Relaxed structures: Fm-3m K2PtCl6(111) on P63/mmc MoTe2(0001)

1 cell of K2PtCl6(111) on 4 of MoTe2(0001), with [01-1] along [11-20]; the film is strained by +3.8% and +3.8% in the plane and −2.6% along its normal. The learned potential PET-MAD placed the film on the substrate, for up to three pairs of terminations. DFT then relaxed up to 6 Å on each side of the interface, with the rest of the substrate held and the rest of the film rigid, and the same atoms of each slab alone.

The interface (24 Cl, 8 K, 16 Mo, 4 Pt and 32 Te atoms), relaxed in r2SCAN+rVV10:
84
Lattice="7.0916 0 0 -3.5458 6.1415 0 0 0 60.48" pbc="T T F"
Te 1.768 1.024 6.743
Te 5.314 1.024 6.743
Te -0.005 4.094 6.743
Te 3.541 4.094 6.743
Mo -0.007 2.048 8.533
Mo 3.539 2.048 8.533
Mo -1.78 5.119 8.533
Mo 1.766 5.119 8.533
Te 1.767 1.024 10.327
Te 5.313 1.024 10.327
Te -0.006 4.094 10.327
Te 3.54 4.094 10.327
Te 0 2.047 13.804
Te 3.546 2.047 13.804
Te -1.773 5.118 13.804
Te 1.773 5.118 13.804
Mo 1.773 1.024 15.6
Mo 5.319 1.024 15.6
Mo 0 4.094 15.6
Mo 3.546 4.094 15.6
Te 0 2.047 17.395
Te 3.546 2.047 17.395
Te -1.773 5.118 17.395
Te 1.773 5.118 17.395
Te 1.773 1.024 20.924
Te 5.319 1.024 20.924
Te 0 4.094 20.924
Te 3.546 4.094 20.924
Mo 0 2.047 22.719
Mo 3.546 2.047 22.719
Mo -1.773 5.118 22.719
Mo 1.773 5.118 22.719
Te 1.773 1.024 24.515
Te 5.319 1.024 24.515
Te 0 4.094 24.515
Te 3.546 4.094 24.515
Te 0.016 2.059 27.978
Te 3.553 2.061 27.978
Te -1.759 5.139 27.978
Te 1.785 5.134 27.967
Mo 1.785 1.04 29.781
Mo 5.329 1.036 29.764
Mo 0.017 4.11 29.763
Mo 3.556 4.114 29.763
Te 0.003 2.066 31.56
Te 3.564 2.071 31.559
Te -1.756 5.125 31.559
Te 1.786 5.134 31.553
Cl 3.773 0.15 34.786
Cl 1.614 3.235 34.795
Cl 3.566 5.965 34.783
K -1.738 3.127 35.052
Pt 1.804 5.168 36.092
Cl 5.532 0.933 37.433
K 1.805 1.077 37.443
Cl 3.365 4.066 37.439
Cl 0.068 4.376 37.443
Cl 3.493 2.01 40.234
Cl 0.151 2.077 40.238
K 1.806 5.173 40.208
Cl -1.778 5.29 40.233
Pt 1.805 1.077 41.551
Cl 0.117 0.146 42.871
Cl 3.456 0.074 42.865
Cl 1.844 3.01 42.866
K -1.741 3.124 42.893
K 1.806 1.079 45.643
Cl 5.313 1.196 45.668
Cl -0.053 4.057 45.668
Cl 3.697 4.124 45.672
Pt -1.741 3.125 46.986
Cl -0.09 2.121 48.299
Cl 3.663 2.193 48.306
Cl -1.701 5.057 48.301
K 1.805 5.171 48.328
Cl 3.779 0.114 51.111
K -1.74 3.12 51.079
Cl 1.654 3.274 51.111
Cl 3.525 5.997 51.11
Pt 1.805 5.177 52.467
K 1.813 1.076 53.488
Cl 5.5 0.964 53.777
Cl 3.402 4.081 53.774
Cl 0.061 4.339 53.776

The strained slab of Fm-3m K2PtCl6(111) alone (24 Cl, 8 K and 4 Pt atoms), relaxed in r2SCAN+rVV10:
36
Lattice="7.0916 0 0 -3.5458 6.1415 0 0 0 33.6" pbc="T T F"
Cl 3.776 0.144 7.303
Cl 1.658 3.263 7.304
Cl 3.562 6.012 7.302
K -1.727 3.139 7.586
Pt 1.817 5.187 8.609
Cl 5.519 0.946 9.963
K 1.814 1.093 9.953
Cl 3.385 4.103 9.963
Cl 0.095 4.373 9.964
K 1.814 5.187 12.74
Cl 3.501 2.024 12.766
Cl 0.159 2.091 12.77
Cl -1.771 5.304 12.766
Pt 1.813 1.091 14.084
Cl 3.464 0.088 15.397
Cl 0.125 0.16 15.403
Cl 1.852 3.024 15.399
K -1.733 3.138 15.426
K 1.814 1.093 18.175
Cl 5.321 1.21 18.201
Cl -0.045 4.071 18.201
Cl 3.705 4.138 18.205
Pt -1.733 3.139 19.519
Cl -0.082 2.135 20.832
Cl 3.671 2.207 20.838
Cl -1.694 5.071 20.833
K 1.813 5.185 20.861
Cl 3.787 0.128 23.643
K -1.732 3.134 23.611
Cl 1.662 3.288 23.643
Cl 3.533 6.011 23.642
Pt 1.813 5.191 25
K 1.821 1.09 26.02
Cl 5.507 0.978 26.31
Cl 3.41 4.095 26.306
Cl 0.069 4.353 26.308
